Relaxed structures from a DFT study of an O vacancy near the interface of amorphous Al2O3 on amorphous InGaZnO4

They can include metastable forms and reference structures, such as a clean host or a free molecule. Learned potentials proposed many of the starting structures, and made any amorphous part.

A reaction's end (Al52Ga20H2In20O157Zn20), relaxed in HSE06:
271
Lattice="11 0 0 0 11 0 0 0 25.6374" pbc="T T T"
O 7.574 9.468 0.233
O 0.255 9.906 0.231
Ga 8.316 3.761 0.302
In 2.591 3.962 0.494
Zn 6.898 0.232 0.623
Zn 3.538 0.549 0.644
O 5.702 7.218 0.706
In 9.403 9.069 1.05
Ga 5.692 5.326 1.072
O 8.98 5.331 1.105
In 10.949 6.127 1.139
In 3.567 7.518 1.091
O 1.374 7.711 1.139
O 5.83 3.229 1.174
O 3.839 5.399 1.312
O 3.064 2.208 1.634
O 9.105 2.684 1.602
Zn 0.016 2.886 1.612
O 3.345 9.827 1.595
O 0.411 0.952 1.722
Zn 1.466 9.655 1.81
O 0.932 4.485 2.193
O 5.842 0.294 2.331
O 9.682 7.541 2.534
O 8.829 10.566 2.481
Ga 5.829 2.116 2.563
O 6.377 5.568 2.868
Zn 8.448 5.821 2.956
Ga 10.391 0.29 3.08
O 4.265 7.713 3.108
Ga 2.868 2.022 3.431
Zn 8.877 2.868 3.5
O 0.444 9.732 3.5
In 4.285 9.885 3.466
O 7.179 2.082 3.819
O 1.11 6.718 3.761
O 4.621 2.672 3.884
Ga 10.794 7.982 3.944
Zn 4.997 4.676 3.962
Ga 1.384 4.873 3.977
In 7.388 10.915 4.095
O 2.949 0.363 4.158
O 9.337 4.546 4.265
In 6.003 7.329 4.287
O 1.667 3.008 4.358
Zn 2.909 7.129 4.366
O 6.044 9.386 4.4
O 10.139 1.464 4.476
O 3.236 5.177 4.611
O 7.897 6.873 4.961
Zn 1.636 10.207 5.039
O 2.995 8.859 5.203
Ga 5.74 2.422 5.492
O 6.178 4.235 5.537
O 8.76 10.074 5.457
Zn 0.177 2.939 5.668
O 10.649 8.111 5.747
O 6.596 0.886 5.922
O 0.886 4.892 5.915
In 8.276 4.992 5.947
O 5.04 6.867 6.138
In 9.783 0.538 6.448
In 2.818 4.048 6.416
In 8.661 8.213 6.479
O 4.196 2.374 6.614
Zn 0.292 6.528 6.723
O 0.792 10.729 6.71
O 9.783 2.605 7.044
In 3.898 8.345 7.004
Zn 2.838 0.932 7.16
O 1.551 2.509 7.196
Zn 5.666 5.391 7.324
O 9.396 6.31 7.351
O 4.234 10.418 7.411
O 1.73 7.665 7.64
In 6.435 10.804 7.633
O 7.065 8.769 7.675
O 7.465 4.42 7.778
Ga 0.81 9.292 7.884
O 8.486 0.426 8.121
O 4.026 4.532 8.084
In 8.136 2.559 8.514
Ga 4.468 2.718 8.579
O 6.132 1.901 8.676
O 10.153 9.067 8.713
In 0.252 2.998 8.785
Zn 8.592 5.509 8.999
O 3.392 1.217 9.136
O 4.245 8.339 9.1
O 5.95 6.109 9.243
O 2.004 9.785 9.243
Ga 4.007 10.244 9.359
In 6.366 8.127 9.531
O 10.99 1.11 9.604
Zn 2.217 7.631 9.605
O 9.475 3.81 9.655
O 5.991 10.322 9.734
O 1.637 3.914 10.016
In 9.403 10.893 9.956
Zn 1.717 0.503 10.083
Ga 4.638 5.284 10.19
O 8.306 7.059 10.229
Ga 9.974 7.912 10.198
O 4.507 3.447 10.398
O 0.447 6.884 10.428
Zn 6.23 1.216 10.534
O 8.159 1.492 10.572
O 3.218 6.431 10.76
H 3.776 10.277 11.083
Ga 2.848 3.031 11.166
H 1.833 9.142 11.344
O 9.668 9.367 11.355
In 1.049 5.242 11.609
O 2.192 1.413 11.694
In 9.197 2.792 11.78
O 5.446 5.826 12.01
Zn 7.548 6.242 11.976
Ga 4.276 7.265 12.047
O 5.654 8.512 12.052
O 5.325 1.259 12.207
O 10.985 3.536 12.339
Zn 5.053 10.38 12.27
O 8.185 4.526 12.428
O 2.775 4.262 12.523
O 10.139 0.97 12.816
Ga 1.81 9.034 12.868
Ga 0.942 1.26 13.005
O 8.14 7.786 13.195
Ga 9.595 8.975 13.172
Zn 4.381 4.67 13.39
O 3.216 7.852 13.409
O 0.281 8.208 13.502
O 0.443 5.588 13.628
Ga 6.015 1.988 13.701
O 7.855 2.166 13.746
Ga 6.564 8.469 13.805
O 1.644 10.641 13.785
O 5.931 3.79 14.027
Al 0.086 3.936 14.141
Al 7.79 4.063 14.083
O 6.262 10.253 14.051
O 0.994 2.407 14.388
Al 0.486 6.918 14.705
O 9.476 9.928 14.712
In 9.354 1.059 14.827
O 9.439 3.763 14.891
O 7.459 5.592 15.044
O 4.106 5.718 15.164
Al 3.596 7.529 15.234
O 5.661 7.618 15.213
O 5.358 1.464 15.39
O 3.245 9.304 15.526
Al 1.897 10.441 15.521
O 1.968 6.769 15.585
Al 6.256 10.96 15.67
O 3.1 3.397 15.83
Al 5.796 5.727 15.788
O 10.154 7.218 15.782
O 0.714 4.261 16.005
Al 2.456 5.056 16.042
Al 1.44 2.493 16.125
O 7.859 0.371 16.244
Al 8.54 6.523 16.166
Al 9.824 8.981 16.228
O 2.25 0.927 16.33
Al 4.616 2.764 16.434
O 8.124 8.293 16.373
O 0.521 9.672 16.36
O 10.53 1.877 16.516
Al 9.764 3.549 16.707
O 5.706 4.16 16.769
O 5.605 9.786 16.782
Al 6.483 8.238 17.023
O 8.911 5.128 17.22
Al 3.968 9.35 17.159
O 8.03 2.837 17.28
O 6.692 6.403 17.338
O 4.001 7.599 17.252
Al 7.241 4.365 17.641
Al 7.881 1.181 17.812
O 2.504 5.266 17.809
O 4.296 1.954 17.948
O 2.783 10.206 17.985
O 1.556 2.588 18.053
Al 1.041 9.622 18.088
Al 2.658 1.05 18.206
Al 2.783 6.914 18.367
O 10.156 9.114 18.444
O 10.329 3.522 18.496
O 1.368 7.95 18.501
O 6.464 0.565 18.644
Al 1.181 4.323 18.647
Al 10.876 1.796 18.652
O 0.823 0.222 18.845
O 9.299 0.83 18.783
O 6.752 8.491 18.762
O 0.125 5.744 18.891
Al 9.456 5.063 19.2
Al 7.208 6.799 19.202
Al 10.713 7.442 19.229
O 7.443 4.795 19.343
O 8.957 6.853 19.287
Al 5.114 1.544 19.507
Al 9.446 10.287 19.634
O 4.606 9.353 19.808
Al 6.32 10.002 19.756
O 3.342 0.963 19.952
O 3.45 6.748 19.972
O 1.901 4.246 20.34
O 0.446 1.933 20.448
O 5.932 6.418 20.378
O 5.974 2.863 20.46
O 7.954 10.114 20.484
Al 0.939 0.205 20.726
Al 6.13 4.666 20.824
Al 4.851 7.829 20.797
O 5.626 0.421 20.904
O 9.744 4.736 20.931
O 2.038 9.77 20.861
Al 3.731 10.474 20.913
O 0.107 7.505 20.961
Al 2.937 5.501 21.086
O 10.409 10.367 21.068
Al 1.3 3.012 21.476
O 4.36 4.608 21.684
O 6.209 8.71 21.671
Al 6.598 1.709 21.818
Al 0.023 5.811 21.786
Al 1.659 8.176 21.779
O 3.558 8.184 22.061
Al 7.587 9.626 22.144
O 8.262 2.373 22.248
O 1.77 6.271 22.155
O 7.182 4.88 22.324
Al 8.873 4.218 22.399
O 0.972 0.471 22.531
O 2.673 2.467 22.526
O 0.396 3.971 22.618
O 3.864 10.932 22.733
Al 4.131 3.375 22.932
Al 10.59 10.233 22.866
O 7.023 0.134 23.035
O 9.062 9.087 22.997
O 5.61 2.426 23.133
O 9.766 5.963 23.07
Al 2.458 0.839 23.286
O 0.751 8.853 23.276
Al 6.583 5.778 23.736
O 5.032 6.462 23.713
Al 4.142 7.926 23.67
Al 5.354 10.832 23.704
Al 9.269 7.476 23.767
Al 8.669 1.706 23.857
O 9.979 0.532 24.177
O 9.307 3.553 24.209
O 7.588 7.17 24.234
Al 0.1 3.909 24.316
O 5.325 9.158 24.311
O 4.059 3.484 24.695
O 2.816 8.051 24.797
O 2.132 0.514 24.945
Al 5.713 2.655 25.023
Al 1.034 8.393 25.013
O 6.703 4.626 25.125
O 5.188 0.822 25.201
O 7.497 1.969 25.185
O 0.995 5.111 25.218
O 10.267 7.655 25.229
Al 6.537 8.224 25.208
O 0.575 2.555 25.326
Al 0.426 0.734 25.479
